Relaxed point defects in CaTi3O7 (Pnma)

Each is one defect in a periodic cell, named by the atoms that it adds and removes. Nearby atoms may have rearranged, and its site needn't be the most stable one. Unless it was free, the lattice is the bulk crystal's, which may come from another functional.

In in place of one Ca atom (Ca7InO56Ti24, charge +1), loosely relaxed in r2SCAN:
88
Lattice="0 0 -10.7504 10.282 0 -5.3752 0 -10.5528 -5.3752" pbc="T T T"
O 10.002 -9.616 -20.063
Ti 8.42 -10.283 -19.957
O 7.544 -9.275 -18.558
Ti 8.175 -7.913 -17.229
O 9.857 -7.914 -17.123
O 2.304 -9.241 -16.355
O 7.489 -9.279 -15.978
O 7.49 -6.547 -15.979
O 7.882 -3.988 -15.866
In 0.845 -7.911 -15.188
Ti 3.221 -10.339 -14.966
Ti 3.221 -5.497 -14.966
O 4.821 -9.849 -14.866
O 4.822 -5.983 -14.861
O 9.992 -9.876 -14.699
O 9.991 -5.953 -14.7
Ti 8.384 -10.346 -14.595
Ti 8.383 -5.479 -14.596
Ti 7.265 -2.618 -14.554
Ca 5.962 -7.916 -14.459
O 5.578 -2.619 -14.464
O 2.739 -4.03 -13.705
O 2.282 -9.247 -13.619
O 2.275 -6.598 -13.624
O 7.937 -3.986 -13.291
O 7.965 -1.246 -13.304
O 7.578 -9.273 -13.155
O 7.577 -6.555 -13.158
O 4.695 -7.919 -12.419
Ca 4.332 -2.642 -12.407
Ti 3.011 -7.921 -12.323
Ti 1.885 -5.077 -12.29
O 0.279 -4.605 -12.202
O 5.46 -4.583 -12.004
O 5.447 -0.696 -12.013
Ti 8.207 -7.913 -11.85
Ti 7.066 -5.058 -11.903
Ti 7.051 -0.219 -11.907
Ca 9.465 -2.634 -11.792
O 9.916 -7.914 -11.692
O 2.399 -9.289 -11.023
O 2.4 -6.55 -11.026
O 2.769 -3.995 -10.906
O 2.788 -1.255 -10.898
O 7.516 -9.259 -10.591
O 7.515 -6.569 -10.593
O 7.922 -4.042 -10.468
O 7.886 -1.285 -10.489
Ca 0.806 -7.916 -9.721
O 0.414 -2.614 -9.726
Ti 3.23 -10.357 -9.596
Ti 3.229 -5.48 -9.599
Ti 2.099 -2.636 -9.64
O 4.832 -9.873 -9.49
O 4.832 -5.962 -9.492
O 10.003 -6.201 -9.32
Ti 8.419 -5.544 -9.21
Ti 7.265 -2.655 -9.179
Ca 5.941 -7.916 -9.099
O 5.579 -2.655 -9.09
O 2.714 -3.998 -8.326
O 2.742 -1.257 -8.33
O 2.349 -9.285 -8.198
O 2.347 -6.552 -8.2
O 7.966 -4.029 -7.931
O 7.936 -1.288 -7.915
O 7.545 -6.553 -7.81
Ti 3.015 -7.918 -6.97
O 4.699 -7.916 -7.038
Ca 4.334 -2.638 -7.032
Ti 1.88 -5.063 -6.909
Ti 1.889 -0.213 -6.913
O 0.275 -4.601 -6.79
O 0.282 -0.68 -6.828
O 5.444 -4.586 -6.641
O 5.463 -0.697 -6.624
Ti 7.051 -5.057 -6.535
Ti 7.068 -0.219 -6.524
Ca 9.465 -2.646 -6.417
O 2.306 -6.594 -5.606
O 2.786 -4.03 -5.522
O 2.775 -1.291 -5.528
O 7.929 -1.232 -5.091
O 0.413 -2.669 -4.35
Ti 2.098 -2.649 -4.264
O 2.711 -1.288 -2.949
Ti 1.88 -0.22 -1.531
O 0.273 -0.679 -1.412

In in place of one Ca atom (Ca7InO56Ti24, charge -1), loosely relaxed in r2SCAN:
88
Lattice="0 0 -10.7504 10.282 0 -5.3752 0 -10.5528 -5.3752" pbc="T T T"
O 10.047 -10.289 -20.141
Ti 8.396 -10.431 -20.018
O 7.621 -9.294 -18.585
Ti 8.208 -7.916 -17.266
O 9.88 -7.916 -17.062
O 2.457 -9.305 -16.382
O 7.458 -9.266 -16.022
O 7.46 -6.564 -16.023
O 7.838 -4.015 -15.894
In 0.531 -7.917 -15.007
Ti 3.223 -10.353 -14.937
Ti 3.221 -5.487 -14.933
O 4.842 -9.904 -14.849
O 4.841 -5.931 -14.845
O 9.949 -9.884 -14.718
O 9.949 -5.946 -14.719
Ti 8.337 -10.328 -14.633
Ti 8.337 -5.501 -14.635
Ti 7.192 -2.662 -14.578
Ca 5.903 -7.916 -14.515
O 5.504 -2.662 -14.48
O 2.707 -3.979 -13.665
O 2.404 -9.311 -13.515
O 2.396 -6.525 -13.513
O 7.904 -4.016 -13.324
O 7.884 -1.318 -13.319
O 7.473 -9.273 -13.23
O 7.473 -6.554 -13.231
O 4.725 -7.916 -12.394
Ca 4.311 -2.641 -12.374
Ti 3.035 -7.917 -12.29
O 9.866 -7.914 -12.194
Ti 1.904 -5.062 -12.235
O 0.293 -4.591 -12.12
O 5.421 -0.663 -12.057
Ti 8.198 -7.914 -11.977
O 5.41 -4.61 -12.034
Ti 7.021 -5.076 -11.942
Ti 7.034 -0.2 -11.949
Ca 9.459 -2.642 -11.792
O 2.391 -9.279 -10.962
O 2.39 -6.557 -10.96
O 2.816 -4.013 -10.861
O 2.785 -1.308 -10.87
O 7.584 -9.287 -10.663
O 7.587 -6.54 -10.662
O 7.803 -3.957 -10.53
O 7.84 -1.261 -10.518
O 0.41 -2.704 -9.724
Ti 3.258 -10.322 -9.569
Ca 0.792 -7.916 -9.587
Ti 3.256 -5.513 -9.568
Ti 2.095 -2.655 -9.611
O 4.871 -9.838 -9.494
O 4.869 -5.996 -9.493
O 10.049 -5.541 -9.388
Ti 8.398 -5.396 -9.265
Ti 7.194 -2.614 -9.203
Ca 6.035 -7.916 -9.126
O 5.505 -2.616 -9.104
O 2.761 -4.017 -8.305
O 2.707 -1.305 -8.291
O 2.368 -9.274 -8.18
O 2.365 -6.561 -8.179
O 7.885 -3.956 -7.942
O 7.901 -1.259 -7.949
O 7.622 -6.536 -7.834
O 4.762 -7.917 -7.031
Ca 4.31 -2.64 -6.998
Ti 3.071 -7.917 -6.904
Ti 1.924 -5.062 -6.884
Ti 1.903 -0.221 -6.863
O 0.317 -4.569 -6.82
O 5.419 -4.618 -6.682
O 0.292 -0.691 -6.746
O 5.407 -0.667 -6.659
Ti 7.032 -5.077 -6.575
Ti 7.018 -0.199 -6.567
Ca 9.458 -2.637 -6.415
O 2.457 -6.534 -5.629
O 2.783 -3.977 -5.49
O 2.817 -1.27 -5.487
O 7.8 -1.319 -5.155
O 0.411 -2.576 -4.35
Ti 2.095 -2.626 -4.233
O 2.764 -1.264 -2.93
Ti 1.922 -0.222 -1.511
O 0.315 -0.713 -1.445

In in place of one Ca atom (Ca7InO56Ti24, atomic moments summing to 0.9 μB), loosely relaxed in r2SCAN:
88
Lattice="0 0 -10.7504 10.282 0 -5.3752 0 -10.5528 -5.3752" pbc="T T T"
O 9.994 -9.593 -20.053
Ti 8.418 -10.282 -19.953
O 7.531 -9.274 -18.556
Ti 8.159 -7.913 -17.227
O 9.844 -7.914 -17.124
O 2.295 -9.238 -16.353
O 7.478 -9.278 -15.969
O 7.48 -6.548 -15.97
O 7.883 -3.986 -15.866
In 0.84 -7.893 -15.181
Ti 3.215 -10.341 -14.969
Ti 3.214 -5.492 -14.971
O 4.816 -9.842 -14.869
O 4.814 -5.987 -14.861
O 9.986 -9.869 -14.699
O 9.984 -5.958 -14.7
Ti 8.378 -10.347 -14.591
Ti 8.377 -5.477 -14.592
Ca 5.96 -7.916 -14.454
O 5.583 -2.617 -14.461
Ti 7.272 -2.617 -14.55
O 2.742 -4.028 -13.703
O 2.28 -9.249 -13.62
O 2.259 -6.605 -13.636
O 7.94 -3.983 -13.284
O 7.967 -1.25 -13.295
O 7.571 -9.272 -13.157
O 7.567 -6.556 -13.16
O 4.688 -7.918 -12.419
Ca 4.325 -2.643 -12.409
Ti 3 -7.922 -12.325
Ti 1.883 -5.082 -12.293
O 0.278 -4.601 -12.195
O 5.458 -4.582 -12.009
O 5.448 -0.703 -12.009
Ti 7.064 -5.063 -11.901
Ti 7.052 -0.217 -11.904
Ti 8.199 -7.912 -11.846
Ca 9.463 -2.634 -11.786
O 9.912 -7.907 -11.686
O 2.39 -9.285 -11.02
O 2.392 -6.553 -11.025
O 2.773 -3.993 -10.914
O 2.793 -1.258 -10.906
O 7.506 -9.259 -10.584
O 7.505 -6.569 -10.587
O 7.916 -4.035 -10.47
O 7.889 -1.286 -10.488
Ca 0.805 -7.915 -9.727
O 0.42 -2.613 -9.728
Ti 3.223 -10.359 -9.596
Ti 3.224 -5.477 -9.601
Ti 2.109 -2.635 -9.642
O 4.826 -9.869 -9.489
O 4.828 -5.964 -9.492
O 10.002 -6.18 -9.322
Ti 8.409 -5.536 -9.208
Ti 7.27 -2.653 -9.174
Ca 5.937 -7.917 -9.095
O 5.581 -2.65 -9.084
O 2.722 -3.996 -8.326
O 2.748 -1.262 -8.327
O 2.337 -9.281 -8.204
O 2.334 -6.555 -8.209
O 7.966 -4.024 -7.924
O 7.942 -1.291 -7.908
O 7.534 -6.555 -7.808
Ti 2.999 -7.917 -6.971
O 4.686 -7.917 -7.042
Ca 4.33 -2.637 -7.031
Ti 1.882 -5.065 -6.913
Ti 1.893 -0.211 -6.914
O 0.276 -4.594 -6.795
O 0.284 -0.687 -6.834
O 5.445 -4.584 -6.639
O 5.47 -0.703 -6.619
Ti 7.052 -5.061 -6.532
Ti 7.074 -0.215 -6.518
Ca 9.465 -2.645 -6.411
O 2.3 -6.591 -5.608
O 2.791 -4.023 -5.531
O 2.782 -1.292 -5.533
O 7.937 -1.238 -5.091
O 0.414 -2.665 -4.352
Ti 2.103 -2.649 -4.265
O 2.711 -1.289 -2.946
Ti 1.878 -0.214 -1.53
O 0.27 -0.678 -1.408

In in place of one Ca atom (Ca7InO56Ti24, charge +1), loosely relaxed in HSE06:
88
Lattice="0 0 -10.7504 10.282 0 -5.3752 0 -10.5528 -5.3752" pbc="T T T"
O 9.964 -9.593 -20.057
Ti 8.409 -10.275 -19.953
O 7.533 -9.282 -18.553
Ti 8.151 -7.916 -17.221
O 9.809 -7.916 -17.111
O 2.284 -9.242 -16.364
O 7.476 -9.289 -15.977
O 7.476 -6.542 -15.977
O 7.897 -3.991 -15.855
In 0.823 -7.912 -15.208
Ti 3.204 -10.325 -14.968
Ti 3.202 -5.508 -14.969
O 4.781 -9.824 -14.877
O 4.779 -6.009 -14.874
O 9.957 -9.857 -14.693
O 9.956 -5.977 -14.693
Ti 8.373 -10.341 -14.592
Ti 8.373 -5.492 -14.592
O 5.628 -2.615 -14.451
Ti 7.291 -2.616 -14.545
Ca 5.939 -7.916 -14.448
O 2.754 -4.031 -13.711
O 2.269 -9.256 -13.615
O 2.263 -6.583 -13.618
O 7.953 -3.993 -13.29
O 7.985 -1.24 -13.303
O 7.567 -9.277 -13.147
O 7.565 -6.554 -13.147
O 4.65 -7.917 -12.433
Ca 4.352 -2.642 -12.42
Ti 2.987 -7.919 -12.334
Ti 1.895 -5.061 -12.292
O 0.312 -4.579 -12.212
O 5.503 -4.557 -11.992
O 5.486 -0.721 -12.005
Ti 7.083 -5.048 -11.897
Ti 7.067 -0.232 -11.903
Ti 8.184 -7.915 -11.843
Ca 9.485 -2.632 -11.78
O 9.87 -7.915 -11.684
O 2.384 -9.289 -11.033
O 2.385 -6.544 -11.036
O 2.784 -3.997 -10.905
O 2.798 -1.244 -10.9
O 7.505 -9.267 -10.588
O 7.505 -6.564 -10.589
O 7.944 -4.049 -10.459
O 7.9 -1.287 -10.481
Ca 0.787 -7.916 -9.737
O 0.46 -2.612 -9.735
Ti 3.216 -10.343 -9.604
Ti 3.215 -5.491 -9.605
Ti 2.124 -2.632 -9.647
O 4.794 -9.849 -9.5
O 4.794 -5.985 -9.502
O 9.964 -6.229 -9.31
Ti 8.406 -5.554 -9.202
Ti 7.291 -2.66 -9.17
Ca 5.918 -7.917 -9.086
O 5.628 -2.66 -9.076
O 2.727 -4 -8.335
O 2.755 -1.252 -8.337
O 2.332 -9.29 -8.199
O 2.331 -6.545 -8.201
O 7.985 -4.037 -7.928
O 7.953 -1.286 -7.914
O 7.532 -6.55 -7.803
Ti 2.988 -7.917 -6.978
O 4.65 -7.916 -7.047
Ca 4.354 -2.637 -7.044
Ti 1.887 -5.052 -6.914
Ti 1.899 -0.22 -6.916
O 0.306 -4.577 -6.798
O 0.315 -0.702 -6.839
O 5.486 -4.561 -6.632
O 5.505 -0.722 -6.614
Ti 7.068 -5.047 -6.528
Ti 7.085 -0.231 -6.52
Ca 9.486 -2.648 -6.403
O 2.286 -6.59 -5.616
O 2.798 -4.037 -5.525
O 2.786 -1.285 -5.528
O 7.948 -1.229 -5.083
O 0.46 -2.67 -4.361
Ti 2.123 -2.65 -4.272
O 2.723 -1.281 -2.959
Ti 1.887 -0.227 -1.536
O 0.305 -0.7 -1.419

In in place of one Ca atom (Ca7InO56Ti24, charge -1), loosely relaxed in HSE06:
88
Lattice="0 0 -10.7504 10.282 0 -5.3752 0 -10.5528 -5.3752" pbc="T T T"
O 10.01 -10.301 -20.136
Ti 8.374 -10.438 -20.014
O 7.609 -9.299 -18.576
Ti 8.18 -7.914 -17.258
O 9.83 -7.915 -17.051
O 2.451 -9.313 -16.394
O 7.445 -9.274 -16.026
O 7.444 -6.556 -16.024
O 7.852 -4.02 -15.889
In 0.518 -7.916 -14.997
Ti 3.207 -10.334 -14.938
O 4.804 -9.877 -14.856
O 4.801 -5.955 -14.855
Ti 3.204 -5.496 -14.938
O 9.913 -9.863 -14.713
O 9.913 -5.968 -14.713
Ti 8.322 -10.323 -14.632
Ti 8.323 -5.509 -14.631
Ti 7.209 -2.671 -14.572
Ca 5.885 -7.916 -14.502
O 5.545 -2.67 -14.468
O 2.721 -3.981 -13.671
O 2.394 -9.321 -13.504
O 2.395 -6.512 -13.503
O 7.918 -4.023 -13.322
O 7.895 -1.327 -13.315
O 7.457 -9.284 -13.225
O 7.457 -6.548 -13.225
O 4.679 -7.916 -12.4
Ca 4.328 -2.641 -12.387
Ti 3.012 -7.918 -12.293
O 9.813 -7.917 -12.189
Ti 1.915 -5.049 -12.237
O 0.327 -4.568 -12.125
Ti 8.166 -7.916 -11.976
O 5.445 -4.585 -12.021
O 5.455 -0.688 -12.05
Ti 7.033 -5.065 -11.936
Ti 7.043 -0.215 -11.948
Ca 9.481 -2.642 -11.779
O 2.382 -9.282 -10.965
O 2.384 -6.549 -10.967
O 2.832 -4.016 -10.863
O 2.796 -1.299 -10.867
O 7.573 -9.296 -10.664
O 7.573 -6.536 -10.664
O 7.812 -3.949 -10.524
O 7.857 -1.259 -10.515
O 0.462 -2.708 -9.733
Ti 3.25 -10.315 -9.573
Ca 0.777 -7.915 -9.601
Ti 3.25 -5.518 -9.572
Ti 2.124 -2.658 -9.615
O 4.837 -9.816 -9.501
O 4.836 -6.019 -9.502
O 10.012 -5.533 -9.385
Ti 8.377 -5.395 -9.265
Ti 7.21 -2.606 -9.197
Ca 6.015 -7.917 -9.114
O 5.546 -2.609 -9.094
O 2.78 -4.02 -8.311
O 2.72 -1.298 -8.299
O 2.353 -9.279 -8.185
O 2.355 -6.554 -8.184
O 7.895 -3.952 -7.941
O 7.918 -1.255 -7.948
O 7.607 -6.533 -7.829
O 4.709 -7.917 -7.039
Ca 4.329 -2.637 -7.012
Ti 3.041 -7.918 -6.91
Ti 1.933 -5.05 -6.891
Ti 1.92 -0.23 -6.861
O 0.35 -4.544 -6.835
O 5.455 -4.592 -6.676
O 0.33 -0.71 -6.75
Ti 7.044 -5.066 -6.574
O 5.445 -0.693 -6.647
Ti 7.033 -0.215 -6.561
Ca 9.48 -2.638 -6.402
O 2.454 -6.519 -5.646
O 2.797 -3.983 -5.495
O 2.833 -1.266 -5.486
O 7.812 -1.33 -5.149
O 0.462 -2.573 -4.359
Ti 2.124 -2.627 -4.241
O 2.776 -1.26 -2.937
O 0.353 -0.737 -1.459
Ti 1.936 -0.228 -1.515

In in place of one Ca atom (Ca7InO56Ti24, atomic moments summing to 0.9 μB), loosely relaxed in HSE06:
88
Lattice="0 0 -10.7504 10.282 0 -5.3752 0 -10.5528 -5.3752" pbc="T T T"
O 9.967 -9.599 -20.055
Ti 8.399 -10.272 -19.97
O 7.527 -9.282 -18.549
Ti 8.142 -7.916 -17.22
O 9.8 -7.917 -17.085
O 2.313 -9.25 -16.357
O 7.46 -9.29 -15.987
O 7.462 -6.542 -15.987
O 7.878 -3.99 -15.864
Ti 3.209 -10.322 -14.956
Ti 3.207 -5.51 -14.957
O 4.784 -9.819 -14.866
O 4.782 -6.013 -14.866
O 9.941 -9.864 -14.689
O 9.942 -5.966 -14.689
Ti 8.351 -10.349 -14.588
Ti 8.352 -5.484 -14.587
O 5.624 -2.614 -14.451
Ti 7.293 -2.615 -14.547
Ca 5.962 -7.916 -14.423
O 2.758 -4.022 -13.702
O 2.279 -9.268 -13.599
O 2.277 -6.566 -13.6
O 7.966 -3.972 -13.29
O 7.969 -1.238 -13.303
O 7.519 -9.323 -13.192
O 7.518 -6.509 -13.192
O 4.625 -7.916 -12.421
Ca 4.367 -2.648 -12.417
Ti 2.963 -7.917 -12.327
Ti 1.896 -5.058 -12.287
O 0.315 -4.567 -12.214
O 5.509 -4.557 -11.98
O 5.47 -0.71 -12.011
Ti 8.274 -7.916 -11.873
Ti 7.091 -5.071 -11.895
Ti 7.056 -0.225 -11.909
O 10.032 -7.916 -11.775
Ca 9.465 -2.632 -11.783
O 2.361 -9.29 -11.02
O 2.362 -6.543 -11.021
O 2.789 -3.998 -10.899
O 2.805 -1.248 -10.89
O 7.484 -9.308 -10.56
O 7.485 -6.526 -10.56
O 7.966 -4.031 -10.464
O 7.88 -1.29 -10.49
Ca 0.751 -7.916 -9.69
O 0.467 -2.616 -9.734
Ti 3.206 -10.336 -9.599
Ti 3.204 -5.497 -9.599
Ti 2.13 -2.633 -9.641
O 4.78 -9.832 -9.497
O 4.778 -6.001 -9.498
O 9.968 -6.231 -9.305
Ti 8.399 -5.561 -9.219
Ti 7.293 -2.665 -9.172
Ca 5.955 -7.916 -9.118
O 5.626 -2.665 -9.076
O 2.732 -4.001 -8.328
O 2.758 -1.258 -8.327
O 2.327 -9.291 -8.194
O 2.326 -6.542 -8.195
O 7.971 -4.042 -7.928
O 7.967 -1.308 -7.914
O 7.526 -6.553 -7.799
O 4.646 -7.916 -7.066
Ti 2.986 -7.917 -6.975
Ca 4.368 -2.632 -7.042
Ti 1.898 -5.052 -6.904
Ti 1.898 -0.222 -6.911
O 0.322 -4.56 -6.788
O 0.317 -0.714 -6.839
O 5.471 -4.571 -6.638
O 5.51 -0.723 -6.606
Ti 7.057 -5.056 -6.535
Ti 7.091 -0.209 -6.521
Ca 9.465 -2.648 -6.405
O 2.315 -6.583 -5.609
O 2.805 -4.032 -5.515
O 2.79 -1.282 -5.523
O 7.967 -1.249 -5.089
In 0.76 -7.916 -4.558
O 0.468 -2.664 -4.36
Ti 2.13 -2.647 -4.266
O 2.73 -1.279 -2.953
Ti 1.898 -0.228 -1.528
O 0.322 -0.72 -1.411

Bi in place of one Ca atom (BiCa7O56Ti24, charge +3), loosely relaxed in r2SCAN:
88
Lattice="0 0 -10.7504 10.282 0 -5.3752 0 -10.5528 -5.3752" pbc="T T T"
O 10.035 -9.614 -20.032
Ti 8.392 -10.302 -19.937
O 7.542 -9.28 -18.571
Ti 8.178 -7.915 -17.231
O 9.866 -7.916 -17.188
O 2.275 -9.22 -16.342
O 7.505 -9.279 -15.977
O 7.509 -6.549 -15.977
O 7.877 -3.988 -15.86
Bi 0.908 -7.914 -15.128
Ti 3.262 -10.376 -14.984
Ti 3.26 -5.457 -14.983
O 4.847 -9.863 -14.838
O 4.844 -5.974 -14.831
O 10.005 -9.873 -14.7
O 10.008 -5.957 -14.702
Ti 8.399 -10.351 -14.592
Ti 8.401 -5.478 -14.591
Ti 7.236 -2.63 -14.552
Ca 5.991 -7.917 -14.454
O 5.551 -2.631 -14.472
O 2.262 -9.202 -13.675
O 2.257 -6.635 -13.675
O 2.737 -4.054 -13.715
O 7.917 -3.989 -13.284
O 7.944 -1.238 -13.308
O 7.617 -9.26 -13.131
O 7.619 -6.573 -13.133
O 4.738 -7.921 -12.392
Ca 4.343 -2.646 -12.408
Ti 3.059 -7.918 -12.301
Ti 1.868 -5.059 -12.29
O 0.261 -4.608 -12.205
O 5.45 -4.607 -12.001
O 5.428 -0.681 -11.996
Ti 7.059 -5.063 -11.903
Ti 7.036 -0.22 -11.892
Ti 8.226 -7.916 -11.833
Ca 9.447 -2.632 -11.79
O 9.979 -7.915 -11.577
O 2.431 -9.297 -11.058
O 2.434 -6.538 -11.057
O 2.747 -3.979 -10.92
O 2.787 -1.236 -10.919
O 7.552 -9.248 -10.573
O 7.55 -6.584 -10.576
O 7.875 -1.29 -10.485
O 7.902 -4.062 -10.447
Ca 0.806 -7.917 -9.778
O 0.4 -2.587 -9.73
Ti 2.081 -2.626 -9.652
Ti 3.248 -10.378 -9.607
Ti 3.245 -5.455 -9.607
O 4.847 -9.896 -9.492
O 4.845 -5.933 -9.485
O 10.03 -6.218 -9.28
Ti 8.389 -5.528 -9.187
Ti 7.234 -2.647 -9.177
Ca 5.927 -7.915 -9.11
O 5.55 -2.649 -9.097
O 2.691 -3.978 -8.338
O 2.741 -1.229 -8.342
O 2.365 -9.297 -8.204
O 2.36 -6.535 -8.202
O 7.947 -4.039 -7.933
O 7.916 -1.288 -7.91
O 7.539 -6.551 -7.82
Ti 3.016 -7.917 -7.016
O 4.696 -7.915 -7.047
Ca 4.342 -2.635 -7.033
Ti 1.858 -5.041 -6.934
Ti 1.872 -0.224 -6.915
O 0.25 -4.606 -6.797
O 0.265 -0.675 -6.834
O 5.429 -4.596 -6.616
O 5.452 -0.678 -6.623
Ti 7.037 -5.057 -6.516
Ti 7.06 -0.219 -6.526
Ca 9.448 -2.646 -6.414
O 2.273 -6.61 -5.59
O 2.787 -4.043 -5.541
O 2.75 -1.302 -5.542
O 7.907 -1.216 -5.07
O 0.398 -2.692 -4.355
Ti 2.079 -2.654 -4.275
O 2.692 -1.303 -2.962
Ti 1.857 -0.238 -1.559
O 0.25 -0.671 -1.417

Bi in place of one Ca atom (BiCa7O56Ti24, charge +1), loosely relaxed in r2SCAN:
88
Lattice="0 0 -10.7504 10.282 0 -5.3752 0 -10.5528 -5.3752" pbc="T T T"
O 9.961 -9.865 -20.097
Ti 8.328 -10.351 -19.973
O 7.54 -9.275 -18.563
Ti 8.19 -7.911 -17.251
O 9.881 -7.913 -17.203
O 2.373 -9.266 -16.349
O 7.505 -9.266 -15.988
O 7.508 -6.556 -15.988
O 7.877 -4.002 -15.867
Bi 0.742 -7.914 -15.088
Ti 3.263 -10.358 -14.943
O 4.866 -9.871 -14.859
O 4.866 -5.957 -14.858
Ti 3.262 -5.473 -14.941
O 9.993 -9.849 -14.697
O 9.993 -5.976 -14.696
Ti 8.388 -10.33 -14.6
Ti 8.389 -5.492 -14.599
Ti 7.221 -2.646 -14.558
Ca 5.969 -7.913 -14.486
O 5.537 -2.649 -14.467
O 2.746 -4 -13.681
O 2.384 -9.277 -13.557
O 2.382 -6.553 -13.555
O 7.921 -3.999 -13.298
O 7.915 -1.271 -13.305
O 7.564 -9.262 -13.168
O 7.564 -6.561 -13.168
O 4.773 -7.914 -12.378
Ca 4.325 -2.635 -12.381
Ti 3.086 -7.916 -12.286
Ti 1.925 -5.056 -12.251
O 0.312 -4.597 -12.174
O 5.418 -4.607 -12.035
O 5.432 -0.68 -12.003
Ti 8.153 -7.912 -11.853
Ti 7.028 -5.06 -11.923
Ti 7.038 -0.209 -11.903
Ca 9.47 -2.633 -11.786
O 9.873 -7.914 -11.657
O 2.437 -9.282 -10.99
O 2.437 -6.55 -10.988
O 2.797 -3.989 -10.868
O 2.79 -1.273 -10.874
O 7.472 -9.263 -10.608
O 7.474 -6.562 -10.609
O 7.843 -4.007 -10.487
O 7.878 -1.269 -10.491
Ca 0.836 -7.914 -9.738
O 0.405 -2.632 -9.714
Ti 3.253 -10.356 -9.567
Ti 3.253 -5.476 -9.565
Ti 2.092 -2.635 -9.614
O 4.865 -9.897 -9.456
O 4.865 -5.932 -9.455
O 9.963 -5.961 -9.348
Ti 8.331 -5.473 -9.224
Ti 7.223 -2.624 -9.182
Ca 5.933 -7.914 -9.096
O 5.538 -2.624 -9.091
O 2.723 -3.996 -8.301
O 2.747 -1.277 -8.307
O 2.369 -9.28 -8.178
O 2.367 -6.553 -8.177
O 7.918 -4 -7.93
O 7.919 -1.27 -7.923
O 7.54 -6.548 -7.813
O 4.738 -7.915 -7.015
Ca 4.325 -2.641 -7.006
Ti 3.053 -7.917 -6.943
Ti 1.899 -5.055 -6.885
Ti 1.925 -0.222 -6.879
O 0.287 -4.602 -6.78
O 0.312 -0.681 -6.801
O 5.417 -0.666 -6.658
O 5.432 -4.594 -6.629
Ti 7.039 -5.063 -6.529
Ti 7.026 -0.21 -6.548
Ca 9.469 -2.643 -6.412
O 2.375 -6.566 -5.598
O 2.789 -4.006 -5.498
O 2.798 -1.289 -5.495
O 7.843 -1.263 -5.112
O 0.405 -2.644 -4.338
Ti 2.091 -2.642 -4.239
O 2.723 -1.282 -2.927
Ti 1.899 -0.224 -1.512
O 0.287 -0.676 -1.406

Bi in place of one Ca atom (BiCa7O56Ti24, charge +2, atomic moments summing to 0.9 μB), loosely relaxed in r2SCAN:
88
Lattice="0 0 -10.7504 10.282 0 -5.3752 0 -10.5528 -5.3752" pbc="T T T"
O 10.007 -9.768 -20.071
Ti 8.358 -10.332 -19.96
O 7.541 -9.28 -18.572
Ti 8.18 -7.914 -17.244
O 9.869 -7.916 -17.2
O 2.332 -9.247 -16.355
O 7.501 -9.273 -15.987
O 7.503 -6.555 -15.987
O 7.873 -3.996 -15.867
Bi 0.818 -7.916 -15.122
Ti 3.26 -10.369 -14.965
Ti 3.26 -5.466 -14.967
O 4.856 -9.873 -14.85
O 4.856 -5.961 -14.846
O 9.996 -9.862 -14.703
O 9.996 -5.968 -14.704
Ti 8.391 -10.342 -14.601
Ti 8.391 -5.486 -14.601
Ti 7.227 -2.64 -14.558
Ca 5.974 -7.916 -14.473
O 5.543 -2.64 -14.471
O 2.743 -4.025 -13.704
O 2.328 -9.248 -13.611
O 2.325 -6.589 -13.613
O 7.92 -3.995 -13.295
O 7.928 -1.255 -13.31
O 7.585 -9.262 -13.155
O 7.584 -6.566 -13.156
O 4.755 -7.92 -12.387
Ca 4.33 -2.641 -12.399
Ti 3.071 -7.918 -12.296
Ti 1.898 -5.061 -12.277
O 0.289 -4.601 -12.194
O 5.434 -4.603 -12.019
O 5.426 -0.679 -12.003
Ti 8.185 -7.913 -11.854
Ti 7.043 -5.06 -11.917
Ti 7.033 -0.215 -11.901
Ca 9.461 -2.636 -11.792
O 9.919 -7.914 -11.638
O 2.432 -9.29 -11.024
O 2.433 -6.547 -11.025
O 2.774 -3.988 -10.899
O 2.789 -1.259 -10.9
O 7.516 -9.256 -10.594
O 7.516 -6.571 -10.595
O 7.873 -4.033 -10.471
O 7.874 -1.279 -10.492
Ca 0.821 -7.917 -9.762
O 0.403 -2.612 -9.726
Ti 3.25 -10.367 -9.59
Ti 3.249 -5.469 -9.592
Ti 2.088 -2.634 -9.637
O 4.856 -9.895 -9.482
O 4.856 -5.936 -9.48
O 10.006 -6.064 -9.32
Ti 8.357 -5.497 -9.209
Ti 7.227 -2.635 -9.183
Ca 5.929 -7.916 -9.108
O 5.543 -2.637 -9.096
O 2.71 -3.991 -8.325
O 2.743 -1.258 -8.328
O 2.367 -9.288 -8.197
O 2.363 -6.548 -8.198
O 7.93 -4.02 -7.935
O 7.919 -1.28 -7.92
O 7.54 -6.549 -7.822
Ti 3.037 -7.917 -6.984
O 4.721 -7.915 -7.037
Ca 4.33 -2.64 -7.024
Ti 1.88 -5.053 -6.915
Ti 1.899 -0.224 -6.9
O 0.27 -4.611 -6.791
O 0.289 -0.682 -6.819
O 5.426 -4.599 -6.628
O 5.437 -0.678 -6.642
Ti 7.034 -5.062 -6.527
Ti 7.043 -0.216 -6.541
Ca 9.462 -2.645 -6.417
O 2.33 -6.587 -5.604
O 2.786 -4.025 -5.525
O 2.777 -1.296 -5.522
O 7.876 -1.242 -5.095
O 0.402 -2.671 -4.35
Ti 2.087 -2.649 -4.262
O 2.708 -1.293 -2.949
Ti 1.881 -0.23 -1.537
O 0.27 -0.67 -1.413
